Relaxed structures from a DFT study of IrHCl2 adsorbed on Ir(111)

They can include metastable forms and reference structures, such as a clean host or a free molecule. Learned potentials proposed many of the starting structures, and made any amorphous part.

A slab (Cl2HIr97), relaxed in rev-vdW-DF2 with the first 64 atoms held:
100
Lattice="10.9144 0 0 -5.4572 9.4522 0 0 0 27.5" pbc="T T F"
Ir 1.364 0.788 6
Ir 4.093 0.788 6
Ir 6.822 0.788 6
Ir 9.55 0.788 6
Ir 0 3.151 6
Ir 2.729 3.151 6
Ir 5.457 3.151 6
Ir 8.186 3.151 6
Ir -1.364 5.514 6
Ir 1.364 5.514 6
Ir 4.093 5.514 6
Ir 6.822 5.514 6
Ir -2.729 7.877 6
Ir 0 7.877 6
Ir 2.729 7.877 6
Ir 5.457 7.877 6
Ir 0 0 8.228
Ir 2.729 0 8.228
Ir 5.457 0 8.228
Ir 8.186 0 8.228
Ir -1.364 2.363 8.228
Ir 1.364 2.363 8.228
Ir 4.093 2.363 8.228
Ir 6.822 2.363 8.228
Ir -2.729 4.726 8.228
Ir 0 4.726 8.228
Ir 2.729 4.726 8.228
Ir 5.457 4.726 8.228
Ir -4.093 7.089 8.228
Ir -1.364 7.089 8.228
Ir 1.364 7.089 8.228
Ir 4.093 7.089 8.228
Ir 0 1.575 10.456
Ir 2.729 1.575 10.456
Ir 5.457 1.575 10.456
Ir 8.186 1.575 10.456
Ir -1.364 3.938 10.456
Ir 1.364 3.938 10.456
Ir 4.093 3.938 10.456
Ir 6.822 3.938 10.456
Ir -2.729 6.301 10.456
Ir 0 6.301 10.456
Ir 2.729 6.301 10.456
Ir 5.457 6.301 10.456
Ir -4.093 8.665 10.456
Ir -1.364 8.665 10.456
Ir 1.364 8.665 10.456
Ir 4.093 8.665 10.456
Ir 1.364 0.788 12.684
Ir 4.093 0.788 12.684
Ir 6.822 0.788 12.684
Ir 9.55 0.788 12.684
Ir 0 3.151 12.684
Ir 2.729 3.151 12.684
Ir 5.457 3.151 12.684
Ir 8.186 3.151 12.684
Ir -1.364 5.514 12.684
Ir 1.364 5.514 12.684
Ir 4.093 5.514 12.684
Ir 6.822 5.514 12.684
Ir -2.729 7.877 12.684
Ir 0 7.877 12.684
Ir 2.729 7.877 12.684
Ir 5.457 7.877 12.684
Ir 0.005 0.017 14.918
Ir 8.2 0.007 14.905
Ir -1.365 2.363 14.885
Ir 1.352 2.35 14.917
Ir 4.097 2.361 14.901
Ir 6.837 2.361 14.931
Ir -2.72 4.713 14.931
Ir 0.001 4.71 14.905
Ir 2.731 4.717 14.891
Ir 5.481 4.712 14.926
Ir -4.089 7.087 14.901
Ir -1.36 7.084 14.89
Ir 1.368 7.087 14.89
Ir 4.102 7.092 14.891
Ir -2.727 9.451 14.894
Ir 0.006 9.45 14.89
Ir 5.438 1.547 17.073
Ir 8.134 1.512 17.12
Ir 2.747 1.566 17.083
Ir 1.407 3.948 17.073
Ir 4.083 3.934 17.081
Ir -1.335 4.014 17.119
Ir -2.714 6.332 17.073
Ir 0.015 6.302 17.075
Ir 2.737 6.296 17.076
Ir 5.455 6.312 17.081
Ir 4.106 8.622 17.073
Ir -4.075 8.653 17.083
Ir -1.351 8.657 17.081
Ir 1.372 8.651 17.075
Ir 0.04 1.552 17.177
Ir 6.809 3.946 17.162
H -0.133 1.652 18.985
Ir 9.301 2.506 19.084
Cl 7.211 3.713 19.517
Cl -1.335 2.345 21.319

A slab (Cl2HIr97), relaxed in rev-vdW-DF2 with the first 64 atoms held:
100
Lattice="10.9144 0 0 -5.4572 9.4522 0 0 0 27.5" pbc="T T F"
Ir 1.364 0.788 6
Ir 4.093 0.788 6
Ir 6.822 0.788 6
Ir 9.55 0.788 6
Ir 0 3.151 6
Ir 2.729 3.151 6
Ir 5.457 3.151 6
Ir 8.186 3.151 6
Ir -1.364 5.514 6
Ir 1.364 5.514 6
Ir 4.093 5.514 6
Ir 6.822 5.514 6
Ir -2.729 7.877 6
Ir 0 7.877 6
Ir 2.729 7.877 6
Ir 5.457 7.877 6
Ir 0 0 8.228
Ir 2.729 0 8.228
Ir 5.457 0 8.228
Ir 8.186 0 8.228
Ir -1.364 2.363 8.228
Ir 1.364 2.363 8.228
Ir 4.093 2.363 8.228
Ir 6.822 2.363 8.228
Ir -2.729 4.726 8.228
Ir 0 4.726 8.228
Ir 2.729 4.726 8.228
Ir 5.457 4.726 8.228
Ir -4.093 7.089 8.228
Ir -1.364 7.089 8.228
Ir 1.364 7.089 8.228
Ir 4.093 7.089 8.228
Ir 0 1.575 10.456
Ir 2.729 1.575 10.456
Ir 5.457 1.575 10.456
Ir 8.186 1.575 10.456
Ir -1.364 3.938 10.456
Ir 1.364 3.938 10.456
Ir 4.093 3.938 10.456
Ir 6.822 3.938 10.456
Ir -2.729 6.301 10.456
Ir 0 6.301 10.456
Ir 2.729 6.301 10.456
Ir 5.457 6.301 10.456
Ir -4.093 8.665 10.456
Ir -1.364 8.665 10.456
Ir 1.364 8.665 10.456
Ir 4.093 8.665 10.456
Ir 1.364 0.788 12.684
Ir 4.093 0.788 12.684
Ir 6.822 0.788 12.684
Ir 9.55 0.788 12.684
Ir 0 3.151 12.684
Ir 2.729 3.151 12.684
Ir 5.457 3.151 12.684
Ir 8.186 3.151 12.684
Ir -1.364 5.514 12.684
Ir 1.364 5.514 12.684
Ir 4.093 5.514 12.684
Ir 6.822 5.514 12.684
Ir -2.729 7.877 12.684
Ir 0 7.877 12.684
Ir 2.729 7.877 12.684
Ir 5.457 7.877 12.684
Ir 5.463 0 14.892
Ir 9.556 2.349 14.893
Ir 1.366 2.358 14.896
Ir 4.096 2.385 14.921
Ir 6.827 2.362 14.898
Ir -2.721 4.723 14.887
Ir 0.006 4.722 14.889
Ir 2.741 4.739 14.93
Ir 5.46 4.735 14.918
Ir -4.095 7.101 14.917
Ir -1.364 7.09 14.889
Ir 1.379 7.088 14.897
Ir 4.099 7.084 14.886
Ir -2.738 9.447 14.911
Ir 2.75 9.44 14.913
Ir 5.458 9.429 14.953
Ir 0.002 1.592 17.082
Ir 2.736 1.58 17.072
Ir 5.474 1.555 17.079
Ir 8.194 1.578 17.081
Ir -1.346 3.926 17.078
Ir 1.348 3.917 17.079
Ir 6.865 3.911 17.075
Ir -2.693 6.271 17.062
Ir -0.005 6.292 17.07
Ir 2.632 6.277 17.12
Ir 5.563 6.261 17.088
Ir -1.329 8.663 17.068
Ir 1.342 8.676 17.07
Ir 4.11 3.904 17.16
Ir -4.053 8.669 17.15
Ir 4.074 8.676 17.172
Ir 4.131 6.693 19.044
H 4.067 8.421 18.97
Cl -3.915 8.49 19.478
Cl 4.159 4.44 19.633
